Relaxed point defects in Mg2SiO4 (Fd-3m)

Each is one defect in a periodic cell, named by the atoms that it adds and removes. Nearby atoms may have rearranged, and its site needn't be the most stable one. Unless it was free, the lattice is the bulk crystal's, which may come from another functional.

One interstitial Na atom (Mg24NaO48Si12, charge +1), loosely relaxed in r2SCAN:
85
Lattice="-8.0614 -4.0307 4.0307 -4.0307 4.0307 8.0614 -4.0307 8.0614 -4.0307" pbc="T T T"
O -6.09 6.027 -2.053
Mg -2.023 4.033 -2.014
Mg -4.025 6.057 -2.011
O -4.079 2.053 -0.05
O -8.21 6.031 -0.149
Mg -2.026 2.007 -0.012
Mg -8.06 4.015 0.002
O -5.998 3.983 -0.044
Mg -6.014 6.018 -0.006
O -3.988 6.012 0.042
O -10.122 4.102 0.055
O -6.025 8.203 0.138
Si -7.047 0.999 1.016
Si -11.088 5.052 1.011
Si -6.869 9.241 1.19
O -4.174 -0.141 1.988
O -8.022 0.033 1.958
Mg -1.979 0.001 1.97
O -6.07 1.958 1.992
Mg -4.03 2.051 1.973
Mg -6.048 4.034 2.012
O -12.039 4.09 1.98
O -3.992 4.082 1.961
O -10.115 6.028 1.971
O -6.028 6.107 2.035
O -7.92 8.205 2.04
O -1.984 2.037 2.054
O -10.034 2.064 2.081
O -8.106 3.983 2.064
Mg -8.068 6.016 2.052
Si -5.226 -1.18 2.833
Si -9.07 3.027 3.032
Si -5.052 7.065 3.011
O -6.078 -0.144 3.883
Mg -8.1 -0.011 4.017
Na -4.044 0.01 4.031
O -8.113 2.053 3.983
Mg -6.092 2.054 4.031
Mg -12.061 4.044 4.039
O -10.021 4 3.986
Mg -4.038 4.051 4.023
O -12.134 6.107 3.991
Mg -10.072 6.057 4.037
O -5.995 8.032 3.985
O -8.101 10.137 3.99
O -8.029 -2.073 4.065
O -10.14 0.035 4.07
O -6.1 4.083 4.069
O -8.02 6.011 4.076
O -10.113 8.12 4.086
Mg -8.054 8.074 4.063
O -3.883 2.039 4.177
Si -11.091 1.008 5.023
Si -7.069 5.038 5.033
Si -11.082 9.084 5.036
O -10.126 1.971 5.974
Mg -8.074 2.008 6.036
Mg -10.076 4.033 6.04
O -8.023 4.065 5.984
O -6.118 6.002 5.997
O -12.037 8.132 6.001
O -8.122 -0.056 6.075
Mg -6.095 0.001 6.089
O -6.007 2.036 6.077
O -12.139 4.002 6.097
O -4.092 3.964 6.086
O -14.008 6.113 6.144
Mg -12.011 6.08 6.084
O -10.011 6.094 6.09
O -8.106 8.03 6.103
Si -9.074 -1.018 7.044
Si -5.047 3.012 7.05
Si -9.06 7.058 7.054
O -10.036 -0.066 8
Mg -10.12 1.985 7.976
O -12.17 2.053 7.984
Mg -8.075 4.021 8.024
O -6.017 3.974 8.001
O -8.028 1.958 8.095
O -10.133 4.063 8.102
O -12.019 6.013 8.134
Mg -14.071 6.08 8.141
O -10.18 1.948 9.972
Mg -12.177 1.985 10.035
Mg -10.08 0 10.073

One interstitial Na atom (Mg24NaO48Si12, charge -1), loosely relaxed in r2SCAN:
85
Lattice="-8.0614 -4.0307 4.0307 -4.0307 4.0307 8.0614 -4.0307 8.0614 -4.0307" pbc="T T T"
O -6.1 6.004 -2.072
Mg -2.022 4.03 -2.011
Mg -4.064 6.041 -2.023
O -5.991 4.006 -0.074
Mg -2.043 2.04 0.04
O -4.091 2.065 -0.017
Mg -8.047 3.979 0.037
O -8.081 6.021 -0.026
Mg -6.03 6.006 -0.039
O -3.919 5.999 0.004
O -10.115 4.07 0.06
O -5.915 7.944 0.067
Si -7.133 0.913 0.887
Si -11.097 5.026 1.004
Si -6.707 8.97 1.085
O -6.198 1.925 1.685
O -8.046 -0.007 1.931
O -3.808 4.129 1.904
Mg -5.743 4.155 1.894
O -7.889 8.114 1.947
O -10.093 2.065 2.031
O -1.936 2.05 2.008
O -12.043 4.063 1.969
O -10.126 5.95 2.008
Mg -8.034 6.023 2.048
O -5.978 6.107 2.027
O -4.115 -0.086 2.14
Mg -2.03 0.029 2.057
O -8.099 3.925 2.121
Mg -10.236 7.95 2.106
Mg -4.115 2.021 2.159
Si -5.064 -1.123 3.037
Si -9.199 3.044 3.003
Si -5.025 7.018 3.042
Mg -6.615 2.627 3.443
O -6.062 -0.301 4.039
Mg -8.038 -0.027 4.004
O -10.058 0.055 4.025
O -8.313 2.055 3.988
Mg -4.109 3.885 4.024
Mg -12.044 3.999 4.023
O -10.071 4.029 3.993
O -12.167 6.079 4.002
O -6.01 7.969 3.999
Mg -8.086 8.092 4.017
O -8.097 10.119 4.023
O -8.034 -2.106 4.067
O -3.266 1.943 4.079
O -6.231 4.404 4.096
Mg -10.116 6.062 4.065
O -8.133 6.105 4.114
O -10.157 8.086 4.109
Na -5.041 1.351 4.679
Si -10.974 1.046 4.982
Si -7.158 5.192 5.119
Si -11.113 9.074 5.052
O -10.064 2.009 5.977
O -8.051 4.128 6.04
Mg -14.116 8.01 6.033
O -12.038 8.1 6.025
O -8.158 -0.057 6.096
Mg -8.042 2.036 6.068
O -4.118 3.915 6.118
O -12.121 3.952 6.108
Mg -10.071 4.015 6.054
O -13.993 5.955 6.145
Mg -12.046 6.05 6.069
O -10.037 6.082 6.124
O -6.141 6.066 6.089
O -8.122 8.018 6.098
O -6.069 2.012 6.324
Si -9.128 -1.028 7.071
Si -5.079 3.023 7.142
Si -9.059 7.045 7.071
O -9.997 -0.002 8.03
O -12.144 2.016 8.02
Mg -10.103 1.966 8.038
O -8.044 1.98 8.145
O -10.157 3.982 8.052
Mg -8.102 4.039 8.123
O -6.027 4.011 8.076
Mg -14.115 6.037 8.087
O -12.121 5.957 8.057
Mg -12.132 1.953 10.067
O -10.048 1.985 10.103

One interstitial Na atom (Mg24NaO48Si12, atomic moments summing to 0.5 μB), loosely relaxed in r2SCAN:
85
Lattice="-8.0614 -4.0307 4.0307 -4.0307 4.0307 8.0614 -4.0307 8.0614 -4.0307" pbc="T T T"
O -6.099 6.003 -2.068
Mg -2.024 4.026 -2.009
Mg -4.069 6.031 -2.023
Mg -6.046 8.078 -1.986
O -5.991 4 -0.069
Mg -2.032 2.019 0.024
O -4.085 2.058 -0.023
Mg -8.051 3.985 0.03
O -8.09 6.029 -0.023
Mg -6.039 6.024 -0.041
O -3.94 5.982 0.029
O -10.108 4.063 0.067
O -5.944 7.982 0.063
Si -7.097 0.939 0.928
Si -11.094 5.017 1.009
Si -6.754 9.007 1.061
O -6.139 1.943 1.775
O -3.865 4.096 1.946
Mg -5.794 4.167 1.884
O -7.931 8.142 1.922
O -8.029 0.02 1.952
O -1.93 2.049 2.011
O -10.101 2.055 2.035
O -12.04 4.055 1.974
O -10.118 5.948 2.005
Mg -8.042 6.037 2.036
O -5.986 6.115 2.035
O -4.112 -0.071 2.142
Mg -4.046 2.017 2.099
Mg -10.219 7.951 2.103
O -8.076 3.891 2.158
Si -5.064 -1.113 3.035
Si -9.223 3.026 3.016
Si -5.022 7.035 3.04
Mg -6.708 2.638 3.455
O -6.082 -0.279 4.019
Mg -8.066 -0.053 4.028
O -10.094 0.035 4.049
O -8.344 2.023 4.015
Mg -4.046 3.947 4.03
Mg -12.059 4.002 4.032
O -10.08 4.018 3.999
O -12.159 6.08 4
O -6.007 7.983 3.996
Mg -8.077 8.087 4.014
O -8.106 10.117 4.008
O -8.031 -2.114 4.069
O -3.354 1.988 4.054
O -6.154 4.333 4.085
Mg -10.1 6.052 4.065
O -8.088 6.073 4.095
O -10.145 8.088 4.102
Na -5.104 1.372 4.62
Si -11.01 1.021 5.012
Si -7.118 5.158 5.095
Si -11.105 9.068 5.053
O -10.095 1.989 6
O -8.032 4.108 6.008
Mg -14.104 8.016 6.04
O -12.032 8.098 6.026
O -8.146 -0.059 6.095
Mg -8.068 2.009 6.09
O -4.112 3.919 6.102
O -12.119 3.963 6.111
Mg -10.072 4.013 6.059
O -14.005 5.965 6.12
Mg -12.042 6.049 6.073
O -6.12 6.049 6.063
O -10.026 6.076 6.117
O -8.117 8.01 6.092
O -6.081 2.036 6.265
Si -9.109 -1.027 7.071
Si -5.077 3.021 7.121
Si -9.056 7.043 7.063
O -9.988 -0.001 8.027
O -12.139 2.034 8.024
Mg -10.091 1.983 8.059
O -8.036 1.979 8.145
O -10.137 4.012 8.076
Mg -8.083 4.031 8.108
O -6.023 4.003 8.063
Mg -14.109 6.034 8.082
O -12.084 5.97 8.086
Mg -12.114 1.966 10.075
O -10.044 1.99 10.106
